Relaxed structures from a DFT study of these cases:
- Ge in place of one Si atom in the top plane of the Ru/Si-terminated CsCl-type RuSi(110) surface
- Ge in place of one Si atom 2.1 Å below the Ru/Si-terminated CsCl-type RuSi(110) surface
- Ge in place of one Si atom 4.2 Å below the Ru/Si-terminated CsCl-type RuSi(110) surface

They can include metastable forms, forms that only their symmetry keeps from distorting, and reference structures, such as a clean host or a free molecule. Many lattices were held, and may come from another functional. Learned potentials proposed many of the starting structures, and made any amorphous part.

A slab (1 Ge, 36 Ru and 35 Si atoms), relaxed in rev-vdW-DF2 with the first 24 atoms held:
72
Lattice="8.7915 0 0 -2.9305 8.2887 0 0 0 23.9" pbc="T T F"
Ru 4.396 0 5.5
Si 1.954 0.691 5.5
Ru -0.488 1.381 5.5
Si 5.861 2.072 5.5
Ru 3.419 2.763 5.5
Si 0.977 3.454 5.5
Ru -1.465 4.144 5.5
Si 4.884 4.835 5.5
Ru 2.442 5.526 5.5
Si 0 6.216 5.5
Ru -2.442 6.907 5.5
Si 3.907 7.598 5.5
Si 0 0 7.572
Ru 6.349 0.691 7.572
Si 3.907 1.381 7.572
Ru 1.465 2.072 7.572
Si -0.977 2.763 7.572
Ru 5.373 3.454 7.572
Si 2.93 4.144 7.572
Ru 0.488 4.835 7.572
Si -1.954 5.526 7.572
Ru 4.396 6.216 7.572
Si 1.954 6.907 7.572
Ru -0.489 7.598 7.572
Ru 4.395 0.001 9.626
Si 1.955 0.692 9.646
Ru -0.487 1.382 9.629
Si 5.862 2.074 9.647
Ru 3.422 2.765 9.626
Si 0.975 3.455 9.647
Ru -1.465 4.145 9.628
Si 4.885 4.835 9.647
Ru 2.44 5.525 9.627
Si -0.002 6.216 9.647
Ru 6.348 6.907 9.629
Si 3.906 7.598 9.646
Si 0 0.001 11.723
Ru 6.348 0.688 11.692
Si 3.908 1.384 11.724
Ru 1.475 2.075 11.693
Si -0.972 2.754 11.736
Ru 5.378 3.457 11.695
Si 2.931 4.145 11.726
Ru 0.483 4.834 11.695
Si -1.958 5.537 11.736
Ru 4.387 6.216 11.694
Si 1.953 6.906 11.725
Ru -0.487 7.603 11.692
Ru 4.396 0.002 13.722
Ru -0.487 1.397 13.714
Ru 3.43 2.768 13.73
Ru -1.465 4.147 13.734
Ru 2.431 5.523 13.729
Ru 6.348 6.896 13.715
Si 1.939 0.686 13.841
Si 5.865 2.073 13.835
Si 0.98 3.455 13.836
Si 4.881 4.836 13.836
Si -0.004 6.219 13.835
Si 3.922 7.605 13.841
Ru 6.34 0.679 15.768
Ru 1.498 2.078 15.769
Ru 5.388 3.46 15.773
Ru 0.474 4.831 15.774
Ru 4.363 6.213 15.769
Ru -0.479 7.613 15.767
Si 3.933 1.378 15.921
Si -0.967 2.747 15.9
Si 2.931 4.146 15.938
Si 6.828 5.545 15.9
Si 1.928 6.914 15.921
Ge 0 0.001 16.335

A slab (1 Ge, 36 Ru and 35 Si atoms), relaxed in rev-vdW-DF2 with the first 24 atoms held:
72
Lattice="8.7915 0 0 -2.9305 8.2887 0 0 0 23.9" pbc="T T F"
Ru 4.396 0 5.5
Si 1.954 0.691 5.5
Ru -0.488 1.381 5.5
Si 5.861 2.072 5.5
Ru 3.419 2.763 5.5
Si 0.977 3.454 5.5
Ru -1.465 4.144 5.5
Si 4.884 4.835 5.5
Ru 2.442 5.526 5.5
Si 0 6.216 5.5
Ru -2.442 6.907 5.5
Si 3.907 7.598 5.5
Si 0 0 7.572
Ru 6.349 0.691 7.572
Si 3.907 1.381 7.572
Ru 1.465 2.072 7.572
Si -0.977 2.763 7.572
Ru 5.373 3.454 7.572
Si 2.93 4.144 7.572
Ru 0.488 4.835 7.572
Si -1.954 5.526 7.572
Ru 4.396 6.216 7.572
Si 1.954 6.907 7.572
Ru -0.489 7.598 7.572
Ru 4.396 0 9.626
Si 1.954 0.69 9.647
Ru 8.302 1.382 9.626
Si 5.862 2.072 9.648
Ru 3.422 2.765 9.628
Si 0.977 3.454 9.647
Ru -1.464 4.145 9.628
Si 4.884 4.835 9.649
Ru 2.44 5.526 9.628
Si 0 6.215 9.648
Ru 6.346 6.906 9.628
Si 3.906 7.598 9.648
Ru 6.349 0.69 11.692
Si 3.92 1.384 11.724
Ru 1.462 2.084 11.685
Si 7.813 2.764 11.731
Ru 5.377 3.455 11.698
Si 2.93 4.146 11.731
Ru 0.488 4.834 11.7
Si -1.953 5.522 11.731
Ru 4.391 6.214 11.698
Si 1.955 6.904 11.731
Ru -0.486 7.585 11.685
Si 5.849 8.283 11.725
Ru 8.278 1.384 13.74
Ru 3.437 2.781 13.741
Ru -1.462 4.143 13.742
Ru 2.44 5.521 13.741
Ru 6.332 6.883 13.742
Ru 1.492 8.279 13.74
Ge 1.954 0.689 13.838
Si 4.884 4.833 13.848
Si 5.863 2.071 13.852
Si 0.973 3.463 13.853
Si 0.004 6.202 13.853
Si 3.906 7.595 13.852
Ru 6.349 0.689 15.796
Ru 1.46 2.092 15.807
Ru 5.382 3.455 15.787
Ru 0.489 4.833 15.792
Ru 4.386 6.211 15.788
Ru -0.482 7.574 15.807
Si 3.918 1.385 15.978
Si -0.977 2.762 15.961
Si 2.932 4.142 15.959
Si 6.836 5.525 15.96
Si 1.954 6.905 15.962
Si 5.851 8.281 15.979

A slab (1 Ge, 36 Ru and 35 Si atoms), relaxed in rev-vdW-DF2 with the first 24 atoms held:
72
Lattice="8.7915 0 0 -2.9305 8.2887 0 0 0 23.9" pbc="T T F"
Ru 4.396 0 5.5
Si 1.954 0.691 5.5
Ru -0.488 1.381 5.5
Si 5.861 2.072 5.5
Ru 3.419 2.763 5.5
Si 0.977 3.454 5.5
Ru -1.465 4.144 5.5
Si 4.884 4.835 5.5
Ru 2.442 5.526 5.5
Si 0 6.216 5.5
Ru -2.442 6.907 5.5
Si 3.907 7.598 5.5
Si 0 0 7.572
Ru 6.349 0.691 7.572
Si 3.907 1.381 7.572
Ru 1.465 2.072 7.572
Si -0.977 2.763 7.572
Ru 5.373 3.454 7.572
Si 2.93 4.144 7.572
Ru 0.488 4.835 7.572
Si -1.954 5.526 7.572
Ru 4.396 6.216 7.572
Si 1.954 6.907 7.572
Ru -0.489 7.598 7.572
Ru 4.396 0 9.632
Ru 8.301 1.381 9.63
Ru 3.424 2.749 9.614
Si 0.967 3.45 9.642
Ru -1.465 4.145 9.628
Si 4.894 4.839 9.642
Ru 2.437 5.54 9.614
Ru -2.441 6.908 9.63
Si 1.954 0.689 9.651
Si 5.863 2.071 9.65
Si -0.002 6.218 9.651
Si 3.907 7.6 9.65
Si 0 0.001 11.738
Ru 6.351 0.693 11.704
Si 3.912 1.369 11.739
Ru 1.45 2.051 11.709
Si -0.977 2.762 11.739
Ru 5.398 3.448 11.708
Ge 2.931 4.145 11.732
Ru 0.463 4.843 11.709
Si -1.953 5.528 11.739
Ru 4.41 6.24 11.709
Si 1.949 6.921 11.739
Ru -0.49 7.598 11.705
Ru 4.396 0.001 13.743
Ru 8.297 1.379 13.749
Ru -2.436 6.91 13.749
Ru 3.424 2.746 13.774
Ru -1.465 4.145 13.753
Ru 2.437 5.544 13.774
Si 1.952 0.69 13.852
Si 5.862 2.072 13.854
Si 0.968 3.451 13.865
Si 4.893 4.839 13.864
Si -0.001 6.217 13.854
Si 3.909 7.6 13.853
Ru 6.341 0.688 15.789
Ru 1.454 2.067 15.793
Ru 5.377 3.457 15.796
Ru 0.484 4.834 15.796
Ru 4.407 6.222 15.793
Ru -0.48 7.601 15.788
Si 0 0.001 15.959
Si 3.904 1.39 15.955
Si 7.81 2.761 15.96
Si 2.93 4.145 15.958
Si -1.949 5.529 15.96
Si 1.957 6.9 15.955
